Relaxed structures: I4/mcm Nb5Ge3(110) on F-43m AlSb(110)

3 cells of Nb5Ge3(110) on 4 of AlSb(110), with [1-11] along [1-1-2]; the film is strained by −0.9% and −1.7% in the plane and +1.0% along its normal. The learned potential PET-MAD placed the film on the substrate, for up to three pairs of terminations. DFT then relaxed up to 6 Å on each side of the interface, with the rest of the substrate held and the rest of the film rigid, and the same atoms of each slab alone.

The interface (44 Al, 36 Ge, 60 Nb and 44 Sb atoms), relaxed in r2SCAN+rVV10:
184
Lattice="4.3594 6.1652 0 -13.0783 6.1652 0 0 0 50.4" pbc="T T F"
Sb -2.184 1.735 6.598
Sb -10.903 7.9 6.598
Sb -6.543 7.9 6.598
Sb -2.184 7.9 6.598
Al -0.007 0.486 7.409
Al -8.726 6.652 7.409
Al -4.366 6.652 7.409
Al -0.007 6.652 7.409
Al -2.177 3.056 8.926
Al -10.896 9.221 8.926
Al -6.537 9.221 8.926
Al -2.177 9.221 8.926
Sb -8.717 4.606 9.065
Sb -4.357 4.606 9.065
Sb 0.002 4.606 9.065
Sb -8.717 10.772 9.065
Al -0.001 0.02 11.224
Sb -2.178 1.571 11.179
Al -8.72 6.186 11.224
Al -4.36 6.186 11.224
Al -0.001 6.186 11.224
Sb -10.897 7.736 11.179
Sb -6.538 7.736 11.179
Sb -2.178 7.736 11.179
Al -6.539 3.083 13.381
Al -2.18 3.083 13.381
Al 2.18 3.083 13.381
Sb -8.719 4.624 13.381
Sb -4.359 4.624 13.381
Sb 0 4.624 13.381
Al -6.539 9.248 13.381
Sb -8.719 10.789 13.381
Al 0 0 15.561
Sb -2.18 1.541 15.561
Al -8.719 6.165 15.561
Al -4.359 6.165 15.561
Al 0 6.165 15.561
Sb -10.899 7.706 15.561
Sb -6.539 7.707 15.561
Sb -2.18 7.707 15.561
Al -6.539 3.083 17.741
Al -2.18 3.083 17.741
Al 2.18 3.083 17.741
Sb -8.719 4.624 17.741
Sb -4.359 4.624 17.741
Sb 0 4.624 17.741
Al -6.539 9.248 17.741
Sb -8.719 10.789 17.741
Al 0 0 19.921
Sb -2.18 1.541 19.921
Al -8.719 6.165 19.921
Al -4.359 6.165 19.921
Al 0 6.165 19.921
Sb -10.899 7.706 19.921
Sb -6.539 7.707 19.921
Sb -2.18 7.707 19.921
Al -6.539 3.083 22.1
Al -2.18 3.083 22.1
Al 2.18 3.083 22.1
Sb -8.719 4.624 22.1
Sb -4.359 4.624 22.1
Sb 0 4.624 22.1
Al -6.539 9.248 22.1
Sb -8.719 10.789 22.1
Sb -2.146 7.64 24.149
Al -8.694 6.228 24.249
Sb -10.926 7.661 24.209
Sb -2.202 1.493 24.31
Al 0.004 6.1 24.261
Al -4.348 6.178 24.295
Sb -6.51 7.767 24.349
Al -8.739 12.274 24.349
Al -6.563 3.249 26.061
Sb -0.053 4.439 26.338
Al -10.879 9.159 26.38
Al -2.287 2.975 26.533
Sb -4.361 4.686 26.515
Sb -8.726 4.757 26.472
Al -6.55 9.314 26.567
Sb -8.8 10.795 26.613
Sb -10.572 7.292 28.233
Sb -2.316 7.89 28.157
Al -0.25 6.144 28.345
Al -7.278 5.266 28.701
Sb -6.417 7.93 28.918
Sb -2.242 1.609 28.965
Al -4.579 5.544 29.126
Al 3.791 5.475 29.162
Ge 1.49 2.723 30.44
Nb -6.022 3.375 30.455
Nb -1.121 3.939 30.488
Nb -8.872 7.609 30.457
Nb -3.984 7.934 30.508
Ge -8.753 4.623 30.597
Nb 1.22 5.496 30.551
Nb -11.268 5.942 30.552
Ge -1.347 6.713 30.692
Nb -0.559 1.127 31.362
Nb -6.559 6.142 31.407
Nb -6.469 9.366 31.432
Nb -3.682 2.126 31.489
Nb -3.409 5.254 31.595
Nb -9.453 10.218 31.552
Nb -10.837 7.774 32.936
Ge -1.829 3.297 32.973
Nb 0.814 3.643 32.989
Ge -5.299 3.985 32.976
Nb -9.377 5.707 32.989
Ge 2.034 6.07 32.972
Ge -4.798 7.413 32.972
Nb -2.121 7.757 33.033
Ge -8.169 8.073 32.983
Nb -3.587 9.809 32.981
Ge -7.678 11.546 33.012
Nb -0.634 5.703 33.061
Nb -0.544 1.164 34.45
Nb -6.58 6.125 34.426
Nb -6.368 9.377 34.439
Nb -3.682 2.042 34.451
Nb -3.448 5.255 34.466
Nb -9.493 10.248 34.453
Ge 1.535 2.602 35.379
Ge -8.653 4.669 35.388
Ge -1.39 6.736 35.42
Nb 1.249 5.493 35.528
Nb -8.92 7.536 35.536
Nb -4.03 7.963 35.533
Nb -6.023 3.45 35.551
Nb -1.107 3.837 35.551
Nb -11.283 5.903 35.552
Ge -2.114 1.589 36.612
Ge -3.568 3.644 36.612
Ge -5.02 5.699 36.612
Ge 3.698 5.699 36.612
Ge -6.474 7.754 36.612
Ge -7.927 9.809 36.612
Nb 0.351 1.787 37.68
Nb -7.482 5.495 37.68
Nb -2.555 5.897 37.68
Nb -0.217 7.55 37.68
Nb -10.389 9.605 37.68
Nb -5.461 10.007 37.68
Ge 0.068 4.669 37.847
Ge -10.104 6.724 37.847
Ge -2.839 8.78 37.847
Nb -2.001 3.21 38.76
Nb -5.132 4.077 38.761
Nb 2.134 6.132 38.761
Nb -4.908 7.32 38.76
Nb -8.038 8.187 38.761
Nb -7.814 11.43 38.76
Ge -0.407 1.252 40.234
Ge -3.819 1.921 40.233
Nb 0.788 3.653 40.248
Ge -3.313 5.362 40.234
Nb -9.384 5.708 40.248
Nb -0.653 5.689 40.249
Ge -6.725 6.032 40.233
Nb -10.825 7.744 40.249
Nb -2.118 7.763 40.248
Ge -6.219 9.473 40.234
Nb -3.56 9.799 40.249
Ge -9.631 10.142 40.233
Nb -1.985 3.22 41.663
Nb -5.148 4.065 41.665
Nb 2.118 6.12 41.665
Nb -4.891 7.33 41.663
Nb -8.054 8.175 41.665
Nb -7.798 11.441 41.663
Ge 0.066 4.671 42.693
Ge -10.106 6.726 42.693
Ge -2.84 8.781 42.693
Nb 0.333 1.774 42.757
Nb -7.458 5.512 42.757
Nb -2.573 5.884 42.757
Nb -0.192 7.567 42.757
Nb -10.364 9.622 42.757
Nb -5.48 9.994 42.757
Ge -2.108 1.591 43.846
Ge -3.564 3.646 43.847
Ge -5.014 5.701 43.846
Ge 3.702 5.701 43.847
Ge -6.47 7.756 43.847
Ge -7.92 9.811 43.846

The strained slab of I4/mcm Nb5Ge3(110) alone (36 Ge and 60 Nb atoms), relaxed in r2SCAN+rVV10:
96
Lattice="4.3594 6.1652 0 -13.0783 6.1652 0 0 0 26.88" pbc="T T F"
Ge 1.525 2.598 6.719
Ge -8.648 4.653 6.718
Ge -1.382 6.708 6.719
Nb -6.002 3.422 6.823
Nb -1.126 3.825 6.819
Nb 1.263 5.477 6.823
Nb -11.299 5.879 6.819
Nb -8.908 7.533 6.823
Nb -4.033 7.934 6.819
Nb -0.503 1.115 7.831
Nb -3.712 2.025 7.828
Nb -3.41 5.225 7.831
Nb -6.617 6.135 7.828
Nb -6.316 9.335 7.831
Nb -9.523 10.245 7.828
Nb 0.812 3.62 9.237
Nb -9.36 5.675 9.236
Nb -0.669 5.685 9.237
Nb -10.841 7.74 9.237
Nb -2.094 7.73 9.237
Nb -3.576 9.795 9.236
Ge -1.838 3.275 9.272
Ge -5.283 3.975 9.273
Ge 1.982 6.03 9.272
Ge -4.745 7.385 9.272
Ge -8.19 8.085 9.273
Ge -7.651 11.495 9.272
Nb -0.534 1.128 10.717
Nb -3.682 2.012 10.716
Nb -3.44 5.238 10.717
Nb -6.589 6.122 10.716
Nb -6.346 9.348 10.717
Nb -9.495 10.232 10.716
Ge 1.525 2.598 11.652
Ge -8.647 4.653 11.651
Ge -1.382 6.708 11.652
Nb -6.016 3.417 11.823
Nb -1.107 3.833 11.824
Nb 1.25 5.472 11.823
Nb -11.279 5.888 11.824
Nb -8.922 7.527 11.823
Nb -4.013 7.943 11.824
Ge -2.109 1.571 12.882
Ge -3.563 3.625 12.882
Ge -5.015 5.681 12.882
Ge 3.703 5.68 12.882
Ge -6.469 7.735 12.882
Ge -7.921 9.791 12.882
Nb 0.357 1.769 13.95
Nb -2.55 5.879 13.95
Nb -5.456 9.989 13.95
Nb -7.477 5.476 13.95
Nb -0.211 7.532 13.95
Nb -10.383 9.587 13.95
Ge 0.073 4.651 14.117
Ge -10.099 6.706 14.117
Ge -2.833 8.761 14.117
Nb -1.996 3.191 15.03
Nb -5.127 4.058 15.031
Nb 2.139 6.113 15.031
Nb -4.902 7.301 15.03
Nb -8.033 8.168 15.031
Nb -7.809 11.411 15.03
Ge -0.401 1.234 16.505
Ge -3.813 1.903 16.503
Nb 0.793 3.634 16.518
Ge -3.308 5.344 16.505
Nb -9.379 5.689 16.518
Nb -0.648 5.67 16.519
Ge -6.72 6.013 16.503
Nb -10.82 7.725 16.519
Nb -2.113 7.744 16.518
Ge -6.214 9.454 16.505
Nb -3.554 9.78 16.519
Ge -9.626 10.123 16.503
Nb -1.98 3.202 17.934
Nb -5.143 4.046 17.936
Nb 2.123 6.101 17.936
Nb -4.886 7.312 17.934
Nb -8.049 8.156 17.936
Nb -7.792 11.422 17.934
Nb 0.338 1.755 19.027
Ge 0.072 4.652 18.963
Nb -7.453 5.493 19.027
Nb -2.568 5.865 19.027
Ge -10.1 6.707 18.963
Nb -0.187 7.549 19.027
Ge -2.835 8.762 18.963
Nb -10.359 9.604 19.027
Nb -5.474 9.975 19.027
Ge -2.102 1.572 20.116
Ge -3.559 3.627 20.117
Ge -5.009 5.682 20.116
Ge 3.707 5.683 20.117
Ge -6.465 7.737 20.117
Ge -7.915 9.793 20.116

The interface (44 Al, 36 Ge, 60 Nb and 44 Sb atoms), relaxed in r2SCAN+rVV10:
184
Lattice="4.3594 6.1652 0 -13.0783 6.1652 0 0 0 51.2" pbc="T T F"
Sb -2.184 1.735 6.868
Sb -10.903 7.9 6.868
Sb -6.543 7.9 6.868
Sb -2.184 7.9 6.868
Al -0.007 0.486 7.678
Al -8.726 6.652 7.678
Al -4.366 6.652 7.678
Al -0.007 6.652 7.678
Al -2.177 3.056 9.195
Al -10.896 9.221 9.195
Al -6.537 9.221 9.195
Al -2.177 9.221 9.195
Sb -8.717 4.606 9.334
Sb -4.357 4.606 9.334
Sb 0.002 4.606 9.334
Sb -8.717 10.772 9.334
Sb -2.178 1.571 11.448
Sb -10.897 7.736 11.448
Sb -6.538 7.736 11.448
Sb -2.178 7.736 11.448
Al -0.001 0.02 11.494
Al -8.72 6.186 11.494
Al -4.36 6.186 11.494
Al -0.001 6.186 11.494
Al -6.539 3.083 13.651
Al -2.18 3.083 13.651
Al 2.18 3.083 13.651
Sb -8.719 4.624 13.651
Sb -4.359 4.624 13.651
Sb 0 4.624 13.651
Al -6.539 9.248 13.651
Sb -8.719 10.789 13.651
Al 0 0 15.831
Sb -2.18 1.541 15.831
Al -8.719 6.165 15.831
Al -4.359 6.165 15.831
Al 0 6.165 15.831
Sb -10.899 7.706 15.831
Sb -6.539 7.707 15.831
Sb -2.18 7.707 15.831
Al -6.539 3.083 18.01
Al -2.18 3.083 18.01
Al 2.18 3.083 18.01
Sb -8.719 4.624 18.01
Sb -4.359 4.624 18.01
Sb 0 4.624 18.01
Al -6.539 9.248 18.01
Sb -8.719 10.789 18.01
Al 0 0 20.19
Sb -2.18 1.541 20.19
Al -8.719 6.165 20.19
Al -4.359 6.165 20.19
Al 0 6.165 20.19
Sb -10.899 7.706 20.19
Sb -6.539 7.707 20.19
Sb -2.18 7.707 20.19
Al -6.539 3.083 22.37
Al -2.18 3.083 22.37
Al 2.18 3.083 22.37
Sb -8.719 4.624 22.37
Sb -4.359 4.624 22.37
Sb 0 4.624 22.37
Al -6.539 9.248 22.37
Sb -8.719 10.789 22.37
Sb -10.85 7.697 24.45
Al -0.028 0.11 24.515
Sb -2.27 1.537 24.52
Al -8.658 6.186 24.519
Al -4.398 6.155 24.54
Sb -6.528 7.77 24.54
Sb -2.182 7.631 24.596
Al -0.014 6.059 24.672
Al -6.64 9.663 26.405
Al -10.754 9.365 26.498
Al -2.231 3.085 26.678
Sb -4.446 4.622 26.705
Sb -8.611 4.7 26.737
Al -2.213 9.146 26.794
Sb -8.805 11.173 26.844
Sb 0.025 4.464 26.918
Sb -10.124 7.374 28.175
Sb -6.769 8.443 28.729
Sb -2.414 1.524 28.823
Al -5.247 6 28.865
Al -7.894 5.992 29.217
Al -12.001 5.697 29.323
Sb -2.779 8.222 29.466
Al 0.068 4.063 29.707
Ge -1.314 6.061 30.082
Ge -11.567 8.192 30.112
Ge -4.524 10.141 30.093
Nb -9.015 8.245 30.92
Nb -0.894 1.778 31.125
Ge -3.573 3.133 31.118
Nb -6.16 4.373 31.064
Nb -3.751 5.958 31.149
Nb 1.101 6.353 31.11
Nb -6.808 9.976 31.161
Ge -9.409 11.211 31.211
Ge -6.319 7.139 31.336
Nb 1.632 3.662 32.136
Nb -8.514 5.728 32.089
Nb -11.634 6.485 32.146
Nb -1.267 7.82 32.093
Nb -1.414 4.451 32.172
Nb -4.276 8.576 32.224
Ge -9.814 7.852 33.545
Nb -2.8 2.032 33.576
Ge -0.135 2.324 33.628
Ge -6.889 3.792 33.614
Nb -4.235 4.061 33.647
Ge 0.351 5.809 33.624
Nb 3.004 6.11 33.641
Ge -2.992 6.441 33.631
Nb -7.161 8.179 33.648
Nb -8.616 10.24 33.626
Ge -5.94 10.565 33.631
Nb -5.654 6.136 33.689
Nb 1.677 3.625 35.079
Nb -1.46 4.515 35.091
Nb -8.491 5.7 35.089
Nb -11.62 6.575 35.072
Nb -1.233 7.761 35.095
Nb -4.354 8.645 35.087
Ge -3.519 3.048 36.02
Ge -6.425 7.158 36.02
Ge -9.332 11.268 36.02
Nb -0.895 1.82 36.185
Nb -6.14 4.277 36.187
Nb -3.801 5.93 36.185
Nb 1.126 6.332 36.187
Nb -9.046 8.387 36.187
Nb -6.708 10.04 36.185
Ge -8.606 4.077 37.253
Ge 0.114 4.077 37.253
Ge -10.058 6.132 37.253
Ge -1.34 6.132 37.253
Ge -11.512 8.187 37.253
Ge -2.793 8.188 37.253
Nb -4.687 2.22 38.321
Nb -2.348 3.873 38.321
Nb 2.579 4.275 38.321
Nb -12.52 5.928 38.321
Nb -7.593 6.33 38.321
Nb -5.254 7.983 38.321
Ge -2.064 0.992 38.488
Ge -4.97 5.102 38.488
Ge -7.876 9.213 38.488
Nb 0.004 2.45 39.409
Nb -7.042 3.648 39.409
Nb 0.223 5.703 39.409
Nb -2.902 6.56 39.409
Nb -9.949 7.758 39.409
Nb -5.809 10.67 39.409
Nb -2.79 2.007 40.901
Ge 1.808 3.767 40.862
Nb -4.243 4.088 40.899
Ge -1.578 4.383 40.862
Ge -8.363 5.822 40.862
Nb -5.697 6.117 40.901
Nb 3.023 6.143 40.899
Ge -11.75 6.438 40.862
Ge -1.098 7.877 40.862
Nb -7.149 8.198 40.899
Ge -4.485 8.494 40.862
Nb -8.603 10.227 40.901
Nb 0.028 2.396 42.285
Nb -7.063 3.697 42.287
Nb 0.203 5.752 42.287
Nb -2.878 6.506 42.285
Nb -9.969 7.807 42.287
Nb -5.785 10.616 42.285
Ge -2.064 0.993 43.339
Ge -4.97 5.103 43.339
Ge -7.877 9.213 43.339
Nb -2.333 3.908 43.375
Nb 2.572 4.242 43.373
Nb -12.505 5.963 43.375
Nb -7.6 6.297 43.373
Nb -5.239 8.018 43.375
Nb -0.335 8.352 43.373
Ge 0.118 4.072 44.361
Ge -10.054 6.127 44.361
Ge -2.788 8.182 44.361

The strained slab of I4/mcm Nb5Ge3(110) alone (36 Ge and 60 Nb atoms), relaxed in r2SCAN+rVV10:
96
Lattice="4.3594 6.1652 0 -13.0783 6.1652 0 0 0 28" pbc="T T F"
Ge -8.614 4.143 6.877
Ge -1.348 6.198 6.877
Ge -11.52 8.253 6.877
Ge -3.528 3.116 7.841
Ge -6.435 7.226 7.841
Ge -9.341 11.336 7.841
Nb -0.873 1.923 7.869
Nb -6.183 4.308 7.87
Nb -3.779 6.034 7.869
Nb 1.083 6.364 7.87
Nb -9.09 8.418 7.87
Nb -6.686 10.144 7.869
Nb 1.655 3.766 8.936
Nb -1.445 4.521 8.936
Nb -8.517 5.821 8.936
Nb -11.617 6.576 8.935
Nb -1.251 7.876 8.936
Nb -4.352 8.631 8.936
Nb -2.799 2.099 10.364
Ge -0.132 2.396 10.37
Ge -6.925 3.835 10.371
Nb -4.257 4.132 10.364
Ge 0.341 5.891 10.371
Nb -5.706 6.209 10.364
Nb 3.009 6.187 10.364
Ge -3.038 6.506 10.37
Ge -9.831 7.946 10.371
Nb -7.163 8.242 10.364
Nb -8.612 10.319 10.364
Ge -5.944 10.616 10.37
Nb 1.665 3.695 11.84
Nb -1.457 4.592 11.84
Nb -8.507 5.75 11.84
Nb -11.629 6.647 11.84
Nb -1.241 7.805 11.84
Nb -4.363 8.702 11.84
Ge -3.529 3.115 12.767
Ge -6.436 7.225 12.767
Ge -9.342 11.335 12.767
Nb -0.905 1.887 12.932
Nb -6.151 4.344 12.933
Nb -3.812 5.998 12.932
Nb 1.115 6.4 12.933
Nb -9.057 8.455 12.933
Nb -6.718 10.108 12.932
Ge -8.616 4.144 13.999
Ge 0.103 4.145 14
Ge -10.069 6.2 14
Ge -1.35 6.199 13.999
Ge -11.522 8.254 13.999
Ge -2.803 8.255 14
Nb -4.697 2.288 15.067
Nb -2.359 3.94 15.067
Nb 2.569 4.343 15.067
Nb -12.531 5.996 15.067
Nb -7.603 6.398 15.067
Nb -5.265 8.051 15.067
Ge -2.074 1.06 15.234
Ge -4.981 5.17 15.234
Ge -7.887 9.28 15.234
Nb -0.006 2.518 16.156
Nb -7.053 3.715 16.155
Nb 0.213 5.771 16.155
Nb -2.913 6.628 16.156
Nb -9.959 7.825 16.155
Nb -5.819 10.738 16.156
Nb -2.801 2.074 17.647
Ge 1.798 3.835 17.608
Nb -4.253 4.155 17.646
Ge -1.589 4.451 17.608
Ge -8.374 5.89 17.608
Nb -5.707 6.184 17.647
Nb 3.012 6.21 17.646
Ge -11.761 6.506 17.608
Ge -1.108 7.945 17.608
Nb -7.16 8.266 17.646
Ge -4.495 8.561 17.608
Nb -8.613 10.295 17.647
Nb 0.018 2.463 19.032
Nb -7.073 3.764 19.033
Nb 0.193 5.819 19.033
Nb -2.889 6.573 19.032
Nb -9.979 7.874 19.033
Nb -5.795 10.684 19.032
Ge -2.075 1.06 20.085
Nb -4.704 2.254 20.12
Nb -2.343 3.975 20.122
Nb 2.561 4.309 20.12
Ge -4.981 5.17 20.085
Nb -12.515 6.03 20.122
Nb -7.611 6.364 20.12
Nb -5.249 8.085 20.122
Ge -7.887 9.281 20.085
Ge 0.108 4.14 21.108
Ge -10.064 6.195 21.108
Ge -2.799 8.25 21.108

The interface (44 Al, 36 Ge, 60 Nb and 44 Sb atoms), relaxed in r2SCAN+rVV10:
184
Lattice="4.3594 6.1652 0 -13.0783 6.1652 0 0 0 50.4" pbc="T T F"
Sb -2.184 1.735 6.619
Sb -10.903 7.9 6.619
Sb -6.543 7.9 6.619
Sb -2.184 7.9 6.619
Al -0.007 0.486 7.429
Al -8.726 6.652 7.429
Al -4.366 6.652 7.429
Al -0.007 6.652 7.429
Al -2.177 3.056 8.947
Al -10.896 9.221 8.947
Al -6.537 9.221 8.947
Al -2.177 9.221 8.947
Sb -8.717 4.606 9.085
Sb -4.357 4.606 9.085
Sb 0.002 4.606 9.085
Sb -8.717 10.772 9.085
Al -0.001 0.02 11.245
Sb -2.178 1.571 11.199
Al -8.72 6.186 11.245
Al -4.36 6.186 11.245
Al -0.001 6.186 11.245
Sb -10.897 7.736 11.199
Sb -6.538 7.736 11.199
Sb -2.178 7.736 11.199
Al -6.539 3.083 13.402
Al -2.18 3.083 13.402
Al 2.18 3.083 13.402
Sb -8.719 4.624 13.402
Sb -4.359 4.624 13.402
Sb 0 4.624 13.402
Al -6.539 9.248 13.402
Sb -8.719 10.789 13.402
Al 0 0 15.582
Sb -2.18 1.541 15.582
Al -8.719 6.165 15.582
Al -4.359 6.165 15.582
Al 0 6.165 15.582
Sb -10.899 7.706 15.582
Sb -6.539 7.707 15.582
Sb -2.18 7.707 15.582
Al -6.539 3.083 17.761
Al -2.18 3.083 17.761
Al 2.18 3.083 17.761
Sb -8.719 4.624 17.761
Sb -4.359 4.624 17.761
Sb 0 4.624 17.761
Al -6.539 9.248 17.761
Sb -8.719 10.789 17.761
Al 0 0 19.941
Sb -2.18 1.541 19.941
Al -8.719 6.165 19.941
Al -4.359 6.165 19.941
Al 0 6.165 19.941
Sb -10.899 7.706 19.941
Sb -6.539 7.707 19.941
Sb -2.18 7.707 19.941
Al -6.539 3.083 22.121
Al -2.18 3.083 22.121
Al 2.18 3.083 22.121
Sb -8.719 4.624 22.121
Sb -4.359 4.624 22.121
Sb 0 4.624 22.121
Al -6.539 9.248 22.121
Sb -8.719 10.789 22.121
Al -8.669 6.257 24.228
Sb -2.17 7.638 24.187
Sb -2.133 1.542 24.314
Al -4.402 6.187 24.322
Al 0.055 6.174 24.253
Sb -10.933 7.624 24.254
Sb -6.518 7.842 24.406
Al -8.753 12.213 24.399
Al -6.577 3.142 26.213
Al -2.176 3.168 26.432
Sb 0.093 4.572 26.358
Sb -8.672 4.758 26.406
Sb -4.392 4.607 26.479
Al -10.916 9.075 26.464
Al -6.535 9.409 26.665
Sb -8.869 10.761 26.721
Sb -2.042 7.404 28.013
Al 0.4 6.278 28.372
Sb -11.219 7.068 28.392
Al -7.744 5.988 28.571
Al -4.117 5.941 28.831
Sb -5.918 7.903 28.812
Sb -2.217 2.104 28.864
Al 3.724 5.979 29.132
Ge 0.869 4.508 30.3
Ge -7.9 4.333 30.364
Ge -9.399 6.487 30.425
Ge -2.104 8.475 30.415
Ge -10.732 8.659 30.45
Ge -0.717 6.381 30.653
Ge -4.253 5.392 31.41
Nb -6.95 6.707 31.431
Nb -3.992 2.506 31.495
Nb -1.632 4.09 31.479
Nb 3.289 4.66 31.542
Nb -11.84 6.272 31.455
Nb -4.609 8.319 31.476
Ge -7.235 9.604 31.586
Ge -1.349 1.272 31.658
Nb 0.665 2.81 32.529
Nb -6.32 3.972 32.536
Nb -9.506 4.836 32.503
Nb -2.295 6.891 32.633
Nb -9.211 8.075 32.581
Nb 0.962 6.013 32.656
Nb -2.104 2.357 34.038
Ge 2.519 4.04 34.026
Nb -3.58 4.408 33.967
Ge -0.914 4.735 34.013
Ge -7.678 6.104 33.987
Nb -5.008 6.445 33.963
Ge -11.079 6.799 33.991
Ge -0.409 8.173 34.02
Nb -6.467 8.505 34.008
Ge -3.809 8.863 34.003
Nb 3.711 6.453 34.073
Nb -7.897 10.562 34.055
Nb 0.681 2.792 35.503
Nb -6.359 3.955 35.49
Nb -9.484 4.843 35.496
Nb 0.919 6.011 35.508
Nb -2.215 6.889 35.498
Nb -9.254 8.068 35.488
Ge -1.379 1.316 36.419
Ge -4.285 5.426 36.419
Ge -7.191 9.536 36.419
Nb -4 2.545 36.585
Nb -1.661 4.198 36.584
Nb -11.833 6.253 36.584
Nb -6.906 6.655 36.585
Nb -4.567 8.308 36.584
Nb -9.813 10.765 36.585
Ge -7.918 4.4 37.651
Ge 0.8 4.4 37.651
Ge -9.372 6.455 37.651
Ge -0.652 6.455 37.651
Ge -10.824 8.51 37.651
Ge -2.106 8.51 37.651
Nb -0.208 2.141 38.719
Nb -5.453 4.598 38.719
Nb -3.114 6.251 38.719
Nb 1.813 6.653 38.719
Nb -8.359 8.708 38.719
Nb -6.021 10.361 38.719
Ge -2.83 3.37 38.886
Ge -5.736 7.48 38.886
Ge -8.643 11.591 38.886
Nb 2.368 3.967 39.816
Nb -0.767 4.833 39.818
Nb -7.804 6.022 39.816
Nb -10.939 6.888 39.818
Nb -0.538 8.077 39.816
Nb -3.673 8.943 39.818
Ge 0.548 2.68 41.249
Ge -6.209 4.063 41.25
Ge -9.624 4.735 41.249
Ge 1.057 6.118 41.25
Ge -2.359 6.79 41.249
Ge -9.115 8.173 41.25
Nb -2.108 2.349 41.306
Nb -3.552 4.392 41.304
Nb 3.713 6.447 41.304
Nb -5.014 6.46 41.306
Nb -6.459 8.502 41.304
Nb -7.92 10.57 41.306
Nb 2.382 3.972 42.693
Nb -0.779 4.829 42.698
Nb -7.79 6.027 42.693
Nb -10.951 6.884 42.698
Nb -0.524 8.082 42.693
Nb -3.685 8.939 42.698
Nb -0.242 2.121 43.694
Nb -5.42 4.624 43.699
Nb -3.148 6.231 43.694
Nb 1.846 6.679 43.699
Nb -8.326 8.734 43.699
Nb -6.054 10.341 43.694
Ge -2.835 3.372 43.778
Ge -5.741 7.482 43.778
Ge -8.647 11.592 43.778

The strained slab of I4/mcm Nb5Ge3(110) alone (36 Ge and 60 Nb atoms), relaxed in r2SCAN+rVV10:
96
Lattice="4.3594 6.1652 0 -13.0783 6.1652 0 0 0 26.88" pbc="T T F"
Ge -7.903 4.449 6.727
Ge 0.816 4.449 6.719
Ge -9.356 6.504 6.719
Ge -0.637 6.504 6.727
Ge -10.809 8.559 6.727
Ge -2.09 8.559 6.719
Ge -1.364 1.366 7.858
Nb -4.01 2.584 7.86
Nb -1.624 4.258 7.859
Nb 3.256 4.64 7.86
Ge -4.27 5.477 7.858
Nb -11.796 6.313 7.859
Nb -6.916 6.695 7.86
Nb -4.53 8.368 7.859
Ge -7.177 9.587 7.858
Nb 0.666 2.814 8.898
Nb -6.3 4.029 8.898
Nb -9.506 4.869 8.898
Nb 0.966 6.084 8.898
Nb -2.24 6.924 8.898
Nb -9.206 8.139 8.898
Nb -0.64 0.34 10.36
Nb -2.088 2.393 10.36
Ge 2.507 4.106 10.352
Nb -3.546 4.45 10.36
Ge -0.875 4.792 10.352
Ge -7.665 6.161 10.352
Nb -4.994 6.503 10.36
Ge -11.047 6.847 10.352
Ge -0.4 8.216 10.352
Nb -6.453 8.56 10.36
Ge -3.782 8.902 10.352
Nb -7.9 10.613 10.36
Nb 0.703 2.833 11.843
Nb -6.338 4.009 11.843
Nb -9.469 4.888 11.843
Nb 0.927 6.064 11.843
Nb -2.203 6.943 11.843
Nb -9.245 8.119 11.843
Ge -1.365 1.365 12.761
Ge -4.271 5.476 12.761
Ge -7.177 9.586 12.761
Nb -3.986 2.595 12.928
Nb -1.647 4.248 12.926
Nb 3.28 4.65 12.928
Nb -11.819 6.303 12.926
Nb -6.892 6.705 12.928
Nb -4.553 8.358 12.926
Ge 0.814 4.449 13.994
Ge -7.904 4.45 13.994
Ge -9.358 6.504 13.994
Ge -0.639 6.505 13.994
Ge -10.811 8.56 13.994
Ge -2.092 8.56 13.994
Nb -0.194 2.191 15.062
Nb -5.439 4.648 15.061
Nb -3.1 6.301 15.062
Nb 1.827 6.703 15.061
Nb -8.345 8.758 15.061
Nb -6.007 10.411 15.062
Ge -2.816 3.42 15.228
Ge -5.722 7.53 15.228
Ge -8.629 11.64 15.228
Nb 2.382 4.017 16.159
Nb -0.753 4.882 16.16
Nb -7.79 6.071 16.159
Nb -10.925 6.937 16.16
Nb -0.524 8.127 16.159
Nb -3.659 8.992 16.16
Nb -0.632 0.331 17.646
Nb -2.094 2.399 17.649
Ge 0.562 2.73 17.591
Ge -6.195 4.113 17.592
Nb -3.539 4.442 17.646
Ge -9.61 4.785 17.591
Ge 1.071 6.168 17.592
Nb -5 6.509 17.649
Ge -2.345 6.84 17.591
Ge -9.101 8.223 17.592
Nb -6.445 8.552 17.646
Nb -7.906 10.619 17.649
Nb 2.396 4.021 19.036
Nb -0.765 4.878 19.04
Nb -7.776 6.076 19.036
Nb -10.937 6.933 19.04
Nb -0.51 8.132 19.036
Nb -3.671 8.989 19.04
Nb -0.228 2.171 20.036
Nb -5.406 4.674 20.041
Nb -3.134 6.281 20.036
Nb 1.86 6.729 20.041
Nb -8.312 8.784 20.041
Nb -6.04 10.391 20.036
Ge -2.821 3.422 20.12
Ge -5.727 7.532 20.12
Ge -8.634 11.642 20.12
